Relaxed structures from a DFT study of AsH3 adsorbed on bare W(110)

They can include metastable forms and reference structures, such as a clean host or a free molecule. Learned potentials proposed many of the starting structures, and made any amorphous part.

A slab (AsH3W64), relaxed in r2SCAN+rVV10 with the first 32 atoms held:
68
Lattice="10.9511 0 0 -3.6504 10.3248 0 0 0 24" pbc="T T F"
W 0.913 1.291 5
W 3.65 1.291 5
W 6.388 1.291 5
W 9.126 1.291 5
W 0 3.872 5
W 2.738 3.872 5
W 5.476 3.872 5
W 8.213 3.872 5
W -0.913 6.453 5
W 1.825 6.453 5
W 4.563 6.453 5
W 7.301 6.453 5
W -1.825 9.034 5
W 0.913 9.034 5
W 3.65 9.034 5
W 6.388 9.034 5
W 0 0 7.235
W 2.738 0 7.235
W 5.476 0 7.235
W 8.213 0 7.235
W -0.913 2.581 7.235
W 1.825 2.581 7.235
W 4.563 2.581 7.235
W 7.301 2.581 7.235
W -1.825 5.162 7.235
W 0.913 5.162 7.235
W 3.65 5.162 7.235
W 6.388 5.162 7.235
W -2.738 7.744 7.235
W 0 7.744 7.235
W 2.738 7.744 7.235
W 5.476 7.744 7.235
W 0.912 1.291 9.474
W 3.651 1.283 9.478
W 6.39 1.29 9.476
W 9.123 1.298 9.478
W -0.01 3.872 9.478
W 2.726 3.855 9.46
W 5.466 3.875 9.494
W 8.201 3.881 9.481
W 1.83 6.449 9.487
W -0.913 6.454 9.471
W 4.562 6.454 9.484
W 7.295 6.462 9.484
W -1.816 9.034 9.481
W 0.924 9.024 9.481
W 3.659 9.031 9.488
W 6.399 9.052 9.457
W 0.001 0.024 11.644
W 2.761 0.009 11.639
W 8.193 0.034 11.633
W 1.827 2.563 11.645
W 10.017 2.582 11.64
W 0.869 5.166 11.639
W 9.105 5.172 11.634
W -2.709 7.739 11.635
W 0.021 7.732 11.637
W 1.851 10.305 11.64
W 4.558 2.556 11.654
W 7.295 2.594 11.652
W 3.595 5.112 11.678
W 6.362 5.188 11.725
W 2.755 7.747 11.707
W 5.503 7.796 11.679
H 2.124 4.228 12.746
H 6.981 8.686 12.735
H 6.021 3.463 12.76
As 4.562 6.448 13.566

A slab (AsH3W64), relaxed in r2SCAN+rVV10 with the first 32 atoms held:
68
Lattice="10.9511 0 0 -3.6504 10.3248 0 0 0 24" pbc="T T F"
W 0.913 1.291 5
W 3.65 1.291 5
W 6.388 1.291 5
W 9.126 1.291 5
W 0 3.872 5
W 2.738 3.872 5
W 5.476 3.872 5
W 8.213 3.872 5
W -0.913 6.453 5
W 1.825 6.453 5
W 4.563 6.453 5
W 7.301 6.453 5
W -1.825 9.034 5
W 0.913 9.034 5
W 3.65 9.034 5
W 6.388 9.034 5
W 0 0 7.235
W 2.738 0 7.235
W 5.476 0 7.235
W 8.213 0 7.235
W -0.913 2.581 7.235
W 1.825 2.581 7.235
W 4.563 2.581 7.235
W 7.301 2.581 7.235
W -1.825 5.162 7.235
W 0.913 5.162 7.235
W 3.65 5.162 7.235
W 6.388 5.162 7.235
W -2.738 7.744 7.235
W 0 7.744 7.235
W 2.738 7.744 7.235
W 5.476 7.744 7.235
W 0.903 1.292 9.48
W 3.639 1.275 9.456
W 6.381 1.294 9.488
W 9.112 1.3 9.48
W -0.002 3.874 9.47
W 2.745 3.864 9.49
W 5.482 3.867 9.484
W 8.208 3.877 9.488
W 1.841 6.442 9.489
W 4.572 6.449 9.49
W -0.903 6.453 9.479
W 7.312 6.469 9.456
W -1.82 9.031 9.473
W 0.916 9.025 9.479
W 3.648 9.036 9.47
W 6.384 9.042 9.48
W 8.192 0.008 11.637
W 10.926 0.018 11.639
W 1.801 2.573 11.642
W 10.024 2.599 11.637
W -1.782 5.162 11.63
W -2.719 7.756 11.648
W -0.02 7.758 11.641
W 5.475 7.769 11.642
W -0.918 10.303 11.648
W 1.84 10.284 11.63
W 4.532 2.516 11.678
W 7.286 2.592 11.711
W 0.937 5.145 11.661
W 3.679 5.142 11.71
W 6.439 5.214 11.678
W 2.762 7.727 11.662
H 3.062 1.635 12.747
H 6.78 6.893 12.747
H 2.367 6.07 12.763
As 5.503 3.853 13.559

A slab (AsH3W64), relaxed in r2SCAN+rVV10 with the first 32 atoms held:
68
Lattice="10.9511 0 0 -3.6504 10.3248 0 0 0 24" pbc="T T F"
W 0.913 1.291 5
W 3.65 1.291 5
W 6.388 1.291 5
W 9.126 1.291 5
W 0 3.872 5
W 2.738 3.872 5
W 5.476 3.872 5
W 8.213 3.872 5
W -0.913 6.453 5
W 1.825 6.453 5
W 4.563 6.453 5
W 7.301 6.453 5
W -1.825 9.034 5
W 0.913 9.034 5
W 3.65 9.034 5
W 6.388 9.034 5
W 0 0 7.235
W 2.738 0 7.235
W 5.476 0 7.235
W 8.213 0 7.235
W -0.913 2.581 7.235
W 1.825 2.581 7.235
W 4.563 2.581 7.235
W 7.301 2.581 7.235
W -1.825 5.162 7.235
W 0.913 5.162 7.235
W 3.65 5.162 7.235
W 6.388 5.162 7.235
W -2.738 7.744 7.235
W 0 7.744 7.235
W 2.738 7.744 7.235
W 5.476 7.744 7.235
W 0.912 1.286 9.481
W 3.655 1.289 9.481
W 6.391 1.292 9.473
W 9.125 1.292 9.478
W -0.004 3.874 9.473
W 2.726 3.867 9.473
W 5.468 3.875 9.487
W 8.207 3.879 9.481
W 1.831 6.447 9.482
W 4.576 6.448 9.485
W -0.91 6.454 9.472
W 7.315 6.459 9.463
W -1.821 9.038 9.481
W 0.914 9.032 9.478
W 3.65 9.032 9.474
W 6.386 9.036 9.481
W 0.007 0.004 11.642
W 2.743 0.004 11.648
W 8.212 0 11.641
W 4.579 2.54 11.625
W 1.825 2.563 11.646
W 7.302 2.565 11.646
W 10.029 2.587 11.635
W -1.819 5.162 11.636
W 0.903 5.174 11.645
W -2.732 7.744 11.628
W 0.004 7.741 11.64
W 2.739 7.751 11.643
W 5.474 7.754 11.622
W 1.833 10.314 11.642
W 3.633 5.163 11.735
W 6.424 5.151 11.707
H 2.158 4.267 12.756
As 5.083 5.036 13.859
H 5.075 3.818 14.751
H 4.947 6.111 14.91

A slab (AsH3W64), relaxed in r2SCAN+rVV10 with the first 32 atoms held:
68
Lattice="10.9511 0 0 -3.6504 10.3248 0 0 0 24" pbc="T T F"
W 0.913 1.291 5
W 3.65 1.291 5
W 6.388 1.291 5
W 9.126 1.291 5
W 0 3.872 5
W 2.738 3.872 5
W 5.476 3.872 5
W 8.213 3.872 5
W -0.913 6.453 5
W 1.825 6.453 5
W 4.563 6.453 5
W 7.301 6.453 5
W -1.825 9.034 5
W 0.913 9.034 5
W 3.65 9.034 5
W 6.388 9.034 5
W 0 0 7.235
W 2.738 0 7.235
W 5.476 0 7.235
W 8.213 0 7.235
W -0.913 2.581 7.235
W 1.825 2.581 7.235
W 4.563 2.581 7.235
W 7.301 2.581 7.235
W -1.825 5.162 7.235
W 0.913 5.162 7.235
W 3.65 5.162 7.235
W 6.388 5.162 7.235
W -2.738 7.744 7.235
W 0 7.744 7.235
W 2.738 7.744 7.235
W 5.476 7.744 7.235
W 0.913 1.283 9.478
W 3.652 1.29 9.476
W 6.385 1.298 9.478
W 9.125 1.291 9.474
W -0.012 3.854 9.46
W 2.728 3.875 9.495
W 5.463 3.881 9.481
W 8.203 3.872 9.478
W -0.908 6.449 9.487
W 1.825 6.453 9.484
W 4.557 6.462 9.485
W 7.3 6.454 9.471
W -1.814 9.024 9.481
W 0.921 9.03 9.488
W 6.397 9.034 9.481
W 3.662 9.052 9.457
W 0.024 0.008 11.639
W 5.456 0.033 11.633
W 8.215 0.024 11.643
W 7.279 2.582 11.64
W 10.04 2.563 11.645
W 6.366 5.171 11.634
W 9.082 5.164 11.639
W -2.717 7.73 11.636
W 5.504 7.739 11.635
W -0.887 10.304 11.64
W 1.82 2.556 11.654
W 4.557 2.593 11.652
W 0.857 5.112 11.678
W 3.626 5.187 11.727
W 0.017 7.745 11.706
W 2.764 7.796 11.679
H -0.615 4.227 12.746
H 4.242 8.686 12.734
H 3.287 3.467 12.762
As 1.821 6.45 13.566

A slab (AsH3W64), relaxed in rev-vdW-DF2 with the first 32 atoms held:
68
Lattice="10.9873 0 0 -3.6624 10.3589 0 0 0 24.0792" pbc="T T F"
W 0.916 1.295 5.016
W 3.662 1.295 5.016
W 6.409 1.295 5.016
W 9.156 1.295 5.016
W 0 3.885 5.016
W 2.747 3.885 5.016
W 5.494 3.885 5.016
W 8.24 3.885 5.016
W -0.916 6.474 5.016
W 1.831 6.474 5.016
W 4.578 6.474 5.016
W 7.325 6.474 5.016
W -1.831 9.064 5.016
W 0.916 9.064 5.016
W 3.662 9.064 5.016
W 6.409 9.064 5.016
W 0 0 7.259
W 2.747 0 7.259
W 5.494 0 7.259
W 8.24 0 7.259
W -0.916 2.59 7.259
W 1.831 2.59 7.259
W 4.578 2.59 7.259
W 7.325 2.59 7.259
W -1.831 5.179 7.259
W 0.916 5.179 7.259
W 3.662 5.179 7.259
W 6.409 5.179 7.259
W -2.747 7.77 7.259
W 0 7.77 7.259
W 2.747 7.77 7.259
W 5.494 7.77 7.259
W 0.916 1.295 9.507
W 3.665 1.291 9.504
W 6.409 1.296 9.503
W 9.156 1.295 9.508
W -0.003 3.886 9.505
W 2.743 3.879 9.495
W 5.485 3.891 9.51
W 8.239 3.884 9.503
W -0.914 6.474 9.502
W 1.84 6.468 9.51
W 4.582 6.48 9.495
W 7.329 6.474 9.504
W -1.831 9.064 9.508
W 0.916 9.062 9.503
W 3.66 9.066 9.505
W 6.409 9.063 9.507
W 0.001 0 11.681
W 5.495 -0.001 11.678
W 8.24 0.003 11.675
W 1.827 2.583 11.662
W 4.582 2.575 11.665
W 7.325 2.59 11.675
W 10.069 2.589 11.675
W -1.83 5.179 11.678
W 0.904 5.176 11.667
W 3.66 5.181 11.747
W 6.424 5.181 11.665
W -2.744 7.769 11.674
W 0.003 7.767 11.673
W 2.746 7.781 11.667
W 5.499 7.775 11.662
W -0.915 10.356 11.675
As 3.71 5.144 14.355
H 3.609 3.821 15.108
H 4.917 5.693 15.11
H 2.646 5.887 15.163

A slab (AsH3W64), relaxed in vdW-DF2 with the first 32 atoms held:
68
Lattice="11.2424 0 0 -3.7475 10.5994 0 0 0 24.6384" pbc="T T F"
W 0.937 1.325 5.133
W 3.747 1.325 5.133
W 6.558 1.325 5.133
W 9.369 1.325 5.133
W 0 3.975 5.133
W 2.811 3.975 5.133
W 5.622 3.975 5.133
W 8.431 3.975 5.133
W -0.937 6.625 5.133
W 1.873 6.625 5.133
W 4.684 6.625 5.133
W 7.495 6.625 5.133
W -1.874 9.274 5.133
W 0.937 9.274 5.133
W 3.747 9.274 5.133
W 6.558 9.274 5.133
W 0 0 7.427
W 2.811 0 7.427
W 5.622 0 7.427
W 8.431 0 7.427
W -0.937 2.65 7.427
W 1.873 2.65 7.427
W 4.684 2.65 7.427
W 7.495 2.65 7.427
W -1.874 5.299 7.427
W 0.937 5.299 7.427
W 3.747 5.299 7.427
W 6.558 5.299 7.427
W -2.811 7.95 7.427
W 0 7.95 7.427
W 2.811 7.95 7.427
W 5.622 7.95 7.427
W 0.938 1.325 9.731
W 3.75 1.321 9.728
W 6.558 1.326 9.727
W 9.368 1.325 9.732
W -0.003 3.976 9.728
W 2.808 3.971 9.723
W 5.61 3.983 9.736
W 8.431 3.974 9.727
W -0.935 6.625 9.726
W 1.885 6.617 9.735
W 4.687 6.628 9.724
W 7.499 6.624 9.728
W -1.874 9.274 9.732
W 0.937 9.273 9.726
W 3.745 9.277 9.729
W 6.558 9.274 9.731
W 1.868 2.641 11.938
W 4.686 2.634 11.939
W 0.922 5.294 11.939
W 6.575 5.303 11.939
W -2.807 7.95 11.95
W 0.004 7.947 11.948
W 2.811 7.966 11.939
W 5.628 7.958 11.937
W -0.936 10.596 11.95
W 0 0 11.958
W 5.622 0 11.952
W 8.432 0.003 11.951
W 10.303 2.649 11.95
W 7.494 2.65 11.951
W -1.873 5.299 11.952
W 3.745 5.3 12.043
As 3.759 5.297 14.769
H 3.493 4.006 15.548
H 5.015 5.71 15.54
H 2.784 6.175 15.56

A slab (AsH3W64), relaxed in RPBE with the first 32 atoms held:
68
Lattice="11.0749 0 0 -3.6916 10.4415 0 0 0 24.2712" pbc="T T F"
W 0.923 1.306 5.057
W 3.691 1.306 5.057
W 6.46 1.306 5.057
W 9.229 1.306 5.057
W 0 3.916 5.057
W 2.769 3.916 5.057
W 5.538 3.916 5.057
W 8.306 3.916 5.057
W -0.923 6.526 5.057
W 1.846 6.526 5.057
W 4.615 6.526 5.057
W 7.383 6.526 5.057
W -1.846 9.136 5.057
W 0.923 9.136 5.057
W 3.691 9.136 5.057
W 6.46 9.136 5.057
W 0 0 7.317
W 2.769 0 7.317
W 5.538 0 7.317
W 8.306 0 7.317
W -0.923 2.61 7.317
W 1.846 2.61 7.317
W 4.615 2.61 7.317
W 7.384 2.61 7.317
W -1.846 5.22 7.317
W 0.923 5.22 7.317
W 3.691 5.22 7.317
W 6.46 5.22 7.317
W -2.769 7.831 7.317
W 0 7.831 7.317
W 2.769 7.831 7.317
W 5.538 7.831 7.317
W 0.923 1.305 9.586
W 3.694 1.302 9.582
W 6.46 1.306 9.582
W 9.228 1.305 9.586
W -0.003 3.917 9.583
W 2.765 3.909 9.576
W 5.527 3.923 9.591
W 8.305 3.915 9.582
W -0.921 6.526 9.581
W 1.856 6.519 9.591
W 4.619 6.531 9.576
W 7.387 6.525 9.583
W -1.845 9.136 9.586
W 0.923 9.134 9.581
W 3.689 9.138 9.583
W 6.461 9.136 9.586
W 0.001 0 11.772
W 5.538 0 11.769
W 8.306 0.003 11.766
W 1.843 2.605 11.754
W 4.619 2.596 11.759
W 7.383 2.61 11.768
W 10.15 2.61 11.766
W -1.845 5.22 11.769
W 0.911 5.217 11.76
W 6.476 5.222 11.759
W -2.766 7.831 11.765
W 0.002 7.829 11.765
W 2.768 7.844 11.76
W 5.542 7.836 11.753
W -0.922 10.439 11.765
W 3.689 5.221 11.858
As 3.73 5.203 14.499
H 3.479 3.912 15.275
H 4.987 5.617 15.261
H 2.762 6.07 15.307

A slab (W64), relaxed in rev-vdW-DF2 with the first 32 atoms held:
64
Lattice="10.9873 0 0 -3.6624 10.3589 0 0 0 24.0792" pbc="T T F"
W 0.916 1.295 5.016
W 3.662 1.295 5.016
W 6.409 1.295 5.016
W 9.156 1.295 5.016
W 0 3.885 5.016
W 2.747 3.885 5.016
W 5.494 3.885 5.016
W 8.24 3.885 5.016
W -0.916 6.474 5.016
W 1.831 6.474 5.016
W 4.578 6.474 5.016
W 7.325 6.474 5.016
W -1.831 9.064 5.016
W 0.916 9.064 5.016
W 3.662 9.064 5.016
W 6.409 9.064 5.016
W 0 0 7.259
W 2.747 0 7.259
W 5.494 0 7.259
W 8.24 0 7.259
W -0.916 2.59 7.259
W 1.831 2.59 7.259
W 4.578 2.59 7.259
W 7.325 2.59 7.259
W -1.831 5.179 7.259
W 0.916 5.179 7.259
W 3.662 5.179 7.259
W 6.409 5.179 7.259
W -2.747 7.77 7.259
W 0 7.77 7.259
W 2.747 7.77 7.259
W 5.494 7.77 7.259
W 0.916 1.295 9.505
W 3.663 1.295 9.505
W 6.409 1.295 9.505
W 9.156 1.295 9.505
W 0 3.885 9.505
W 2.747 3.884 9.505
W 5.494 3.884 9.505
W 8.241 3.885 9.505
W -0.915 6.474 9.504
W 1.831 6.474 9.504
W 4.578 6.474 9.504
W 7.325 6.474 9.504
W -1.831 9.064 9.505
W 0.916 9.064 9.505
W 3.663 9.064 9.505
W 6.409 9.064 9.505
W 0 0 11.672
W 2.747 0 11.672
W 5.494 0 11.673
W 8.241 0 11.673
W -0.915 2.59 11.672
W 1.831 2.59 11.672
W 4.578 2.59 11.673
W 7.325 2.59 11.672
W -1.831 5.179 11.672
W 0.916 5.18 11.672
W 3.663 5.179 11.672
W 6.409 5.179 11.672
W -2.747 7.769 11.672
W 0 7.769 11.672
W 2.747 7.769 11.672
W 5.494 7.769 11.672

A slab (W64), relaxed in vdW-DF2 with the first 32 atoms held:
64
Lattice="11.2424 0 0 -3.7475 10.5994 0 0 0 24.6384" pbc="T T F"
W 0.937 1.325 5.133
W 3.747 1.325 5.133
W 6.558 1.325 5.133
W 9.369 1.325 5.133
W 0 3.975 5.133
W 2.811 3.975 5.133
W 5.622 3.975 5.133
W 8.431 3.975 5.133
W -0.937 6.625 5.133
W 1.873 6.625 5.133
W 4.684 6.625 5.133
W 7.495 6.625 5.133
W -1.874 9.274 5.133
W 0.937 9.274 5.133
W 3.747 9.274 5.133
W 6.558 9.274 5.133
W 0 0 7.427
W 2.811 0 7.427
W 5.622 0 7.427
W 8.431 0 7.427
W -0.937 2.65 7.427
W 1.873 2.65 7.427
W 4.684 2.65 7.427
W 7.495 2.65 7.427
W -1.874 5.299 7.427
W 0.937 5.299 7.427
W 3.747 5.299 7.427
W 6.558 5.299 7.427
W -2.811 7.95 7.427
W 0 7.95 7.427
W 2.811 7.95 7.427
W 5.622 7.95 7.427
W 0.937 1.325 9.73
W 3.748 1.325 9.73
W 6.558 1.325 9.731
W 9.369 1.325 9.73
W 0 3.975 9.73
W 2.811 3.975 9.73
W 5.621 3.975 9.73
W 8.432 3.975 9.73
W -0.937 6.625 9.73
W 1.874 6.625 9.73
W 4.684 6.625 9.73
W 7.495 6.625 9.73
W -1.874 9.274 9.73
W 0.937 9.274 9.73
W 3.748 9.274 9.73
W 6.558 9.274 9.73
W 0 0 11.95
W 2.811 0 11.95
W 5.622 0 11.951
W 8.432 0 11.951
W -0.937 2.65 11.95
W 1.874 2.65 11.95
W 4.685 2.65 11.951
W 7.495 2.65 11.951
W -1.873 5.3 11.95
W 0.937 5.3 11.95
W 3.748 5.3 11.95
W 6.558 5.3 11.95
W -2.81 7.949 11.95
W 0 7.95 11.95
W 2.811 7.949 11.95
W 5.621 7.949 11.951

A slab (W64), relaxed in RPBE with the first 32 atoms held:
64
Lattice="11.0749 0 0 -3.6916 10.4415 0 0 0 24.2712" pbc="T T F"
W 0.923 1.306 5.057
W 3.691 1.306 5.057
W 6.46 1.306 5.057
W 9.229 1.306 5.057
W 0 3.916 5.057
W 2.769 3.916 5.057
W 5.538 3.916 5.057
W 8.306 3.916 5.057
W -0.923 6.526 5.057
W 1.846 6.526 5.057
W 4.615 6.526 5.057
W 7.383 6.526 5.057
W -1.846 9.136 5.057
W 0.923 9.136 5.057
W 3.691 9.136 5.057
W 6.46 9.136 5.057
W 0 0 7.317
W 2.769 0 7.317
W 5.538 0 7.317
W 8.306 0 7.317
W -0.923 2.61 7.317
W 1.846 2.61 7.317
W 4.615 2.61 7.317
W 7.384 2.61 7.317
W -1.846 5.22 7.317
W 0.923 5.22 7.317
W 3.691 5.22 7.317
W 6.46 5.22 7.317
W -2.769 7.831 7.317
W 0 7.831 7.317
W 2.769 7.831 7.317
W 5.538 7.831 7.317
W 0.923 1.305 9.584
W 3.692 1.305 9.584
W 6.46 1.305 9.584
W 9.229 1.305 9.584
W 0 3.916 9.584
W 2.769 3.915 9.584
W 5.538 3.915 9.584
W 8.306 3.916 9.584
W -0.923 6.526 9.584
W 1.846 6.526 9.584
W 4.615 6.526 9.584
W 7.383 6.526 9.584
W -1.846 9.136 9.584
W 0.923 9.136 9.584
W 3.692 9.136 9.584
W 6.461 9.136 9.584
W 0 0 11.766
W 2.769 0 11.766
W 5.538 0 11.766
W 8.307 0 11.766
W -0.923 2.61 11.766
W 1.846 2.61 11.766
W 4.615 2.611 11.766
W 7.383 2.61 11.766
W -1.846 5.221 11.766
W 0.923 5.221 11.766
W 3.692 5.221 11.766
W 6.46 5.221 11.766
W -2.769 7.831 11.766
W 0 7.831 11.766
W 2.769 7.831 11.766
W 5.538 7.831 11.766

A slab (AsH3W64), relaxed in rev-vdW-DF2 with the first 32 atoms held:
68
Lattice="10.9873 0 0 -3.6624 10.3589 0 0 0 24.0792" pbc="T T F"
W 0.916 1.295 5.016
W 3.662 1.295 5.016
W 6.409 1.295 5.016
W 9.156 1.295 5.016
W 0 3.885 5.016
W 2.747 3.885 5.016
W 5.494 3.885 5.016
W 8.24 3.885 5.016
W -0.916 6.474 5.016
W 1.831 6.474 5.016
W 4.578 6.474 5.016
W 7.325 6.474 5.016
W -1.831 9.064 5.016
W 0.916 9.064 5.016
W 3.662 9.064 5.016
W 6.409 9.064 5.016
W 0 0 7.259
W 2.747 0 7.259
W 5.494 0 7.259
W 8.24 0 7.259
W -0.916 2.59 7.259
W 1.831 2.59 7.259
W 4.578 2.59 7.259
W 7.325 2.59 7.259
W -1.831 5.179 7.259
W 0.916 5.179 7.259
W 3.662 5.179 7.259
W 6.409 5.179 7.259
W -2.747 7.77 7.259
W 0 7.77 7.259
W 2.747 7.77 7.259
W 5.494 7.77 7.259
W 0.915 1.296 9.5
W 3.663 1.288 9.503
W 6.412 1.294 9.503
W 9.153 1.303 9.505
W -0.01 3.886 9.505
W 2.734 3.866 9.485
W 5.484 3.888 9.519
W 8.228 3.894 9.509
W -0.916 6.475 9.499
W 1.835 6.471 9.514
W 4.578 6.475 9.508
W 7.32 6.483 9.51
W -1.821 9.063 9.508
W 0.928 9.054 9.509
W 3.671 9.061 9.515
W 6.421 9.083 9.482
W 0 0.024 11.674
W 2.77 0.009 11.669
W 8.222 0.033 11.666
W 1.834 2.572 11.676
W 4.57 2.566 11.684
W 7.322 2.6 11.682
W 10.049 2.591 11.671
W 3.609 5.13 11.704
W 0.87 5.184 11.671
W 9.134 5.19 11.667
W -2.715 7.763 11.666
W 0.022 7.757 11.671
W 2.759 7.773 11.736
W 5.518 7.823 11.706
W 1.856 10.339 11.671
W 6.386 5.205 11.753
H 6.051 3.477 12.802
H 2.128 4.251 12.787
H 7.009 8.705 12.776
As 4.577 6.47 13.615

A slab (AsH3W64), relaxed in vdW-DF2 with the first 32 atoms held:
68
Lattice="11.2424 0 0 -3.7475 10.5994 0 0 0 24.6384" pbc="T T F"
W 0.937 1.325 5.133
W 3.747 1.325 5.133
W 6.558 1.325 5.133
W 9.369 1.325 5.133
W 0 3.975 5.133
W 2.811 3.975 5.133
W 5.622 3.975 5.133
W 8.431 3.975 5.133
W -0.937 6.625 5.133
W 1.873 6.625 5.133
W 4.684 6.625 5.133
W 7.495 6.625 5.133
W -1.874 9.274 5.133
W 0.937 9.274 5.133
W 3.747 9.274 5.133
W 6.558 9.274 5.133
W 0 0 7.427
W 2.811 0 7.427
W 5.622 0 7.427
W 8.431 0 7.427
W -0.937 2.65 7.427
W 1.873 2.65 7.427
W 4.684 2.65 7.427
W 7.495 2.65 7.427
W -1.874 5.299 7.427
W 0.937 5.299 7.427
W 3.747 5.299 7.427
W 6.558 5.299 7.427
W -2.811 7.95 7.427
W 0 7.95 7.427
W 2.811 7.95 7.427
W 5.622 7.95 7.427
W 0.936 1.326 9.728
W 3.747 1.319 9.729
W 6.561 1.325 9.726
W 9.366 1.333 9.728
W -0.011 3.976 9.729
W 2.798 3.957 9.71
W 5.609 3.98 9.746
W 8.418 3.985 9.733
W -0.938 6.625 9.721
W 1.878 6.621 9.74
W 4.685 6.625 9.741
W 7.488 6.635 9.737
W -1.863 9.273 9.733
W 0.949 9.264 9.733
W 3.758 9.27 9.74
W 6.57 9.293 9.707
W 2.834 0.013 11.943
W 8.412 0.035 11.938
W 10.281 2.647 11.944
W 0.886 5.307 11.944
W 9.346 5.313 11.939
W -2.774 7.941 11.94
W 0.021 7.936 11.945
W 1.899 10.576 11.944
W -0.004 0.029 11.951
W 1.881 2.626 11.953
W 4.672 2.626 11.959
W 7.498 2.657 11.955
W 3.694 5.251 11.994
W 6.538 5.324 12.029
W 2.818 7.963 12.009
W 5.643 8.001 11.994
H 7.198 8.897 13.047
H 6.216 3.545 13.072
H 2.149 4.361 13.06
As 4.676 6.625 13.954

A slab (AsH3W64), relaxed in RPBE with the first 32 atoms held:
68
Lattice="11.0749 0 0 -3.6916 10.4415 0 0 0 24.2712" pbc="T T F"
W 0.923 1.306 5.057
W 3.691 1.306 5.057
W 6.46 1.306 5.057
W 9.229 1.306 5.057
W 0 3.916 5.057
W 2.769 3.916 5.057
W 5.538 3.916 5.057
W 8.306 3.916 5.057
W -0.923 6.526 5.057
W 1.846 6.526 5.057
W 4.615 6.526 5.057
W 7.383 6.526 5.057
W -1.846 9.136 5.057
W 0.923 9.136 5.057
W 3.691 9.136 5.057
W 6.46 9.136 5.057
W 0 0 7.317
W 2.769 0 7.317
W 5.538 0 7.317
W 8.306 0 7.317
W -0.923 2.61 7.317
W 1.846 2.61 7.317
W 4.615 2.61 7.317
W 7.384 2.61 7.317
W -1.846 5.22 7.317
W 0.923 5.22 7.317
W 3.691 5.22 7.317
W 6.46 5.22 7.317
W -2.769 7.831 7.317
W 0 7.831 7.317
W 2.769 7.831 7.317
W 5.538 7.831 7.317
W 0.922 1.306 9.58
W 3.692 1.298 9.583
W 6.462 1.305 9.582
W 9.226 1.314 9.584
W -0.011 3.916 9.584
W 2.756 3.898 9.564
W 5.526 3.92 9.6
W 8.292 3.926 9.588
W -0.924 6.527 9.578
W 1.851 6.522 9.594
W 4.614 6.526 9.59
W 7.377 6.535 9.591
W -1.835 9.136 9.587
W 0.936 9.126 9.588
W 3.701 9.132 9.595
W 6.472 9.155 9.561
W 0.001 0.024 11.767
W 2.793 0.01 11.762
W 8.287 0.033 11.759
W 1.848 2.593 11.768
W 4.607 2.587 11.779
W 7.378 2.622 11.778
W 10.128 2.611 11.764
W 0.879 5.223 11.765
W 3.637 5.171 11.806
W 9.207 5.232 11.759
W -2.739 7.827 11.76
W 0.021 7.818 11.762
W 2.784 7.835 11.833
W 5.564 7.884 11.806
W 1.871 10.421 11.764
W 6.435 5.246 11.851
H 6.101 3.501 12.892
H 2.141 4.282 12.877
H 7.068 8.777 12.865
As 4.612 6.524 13.727
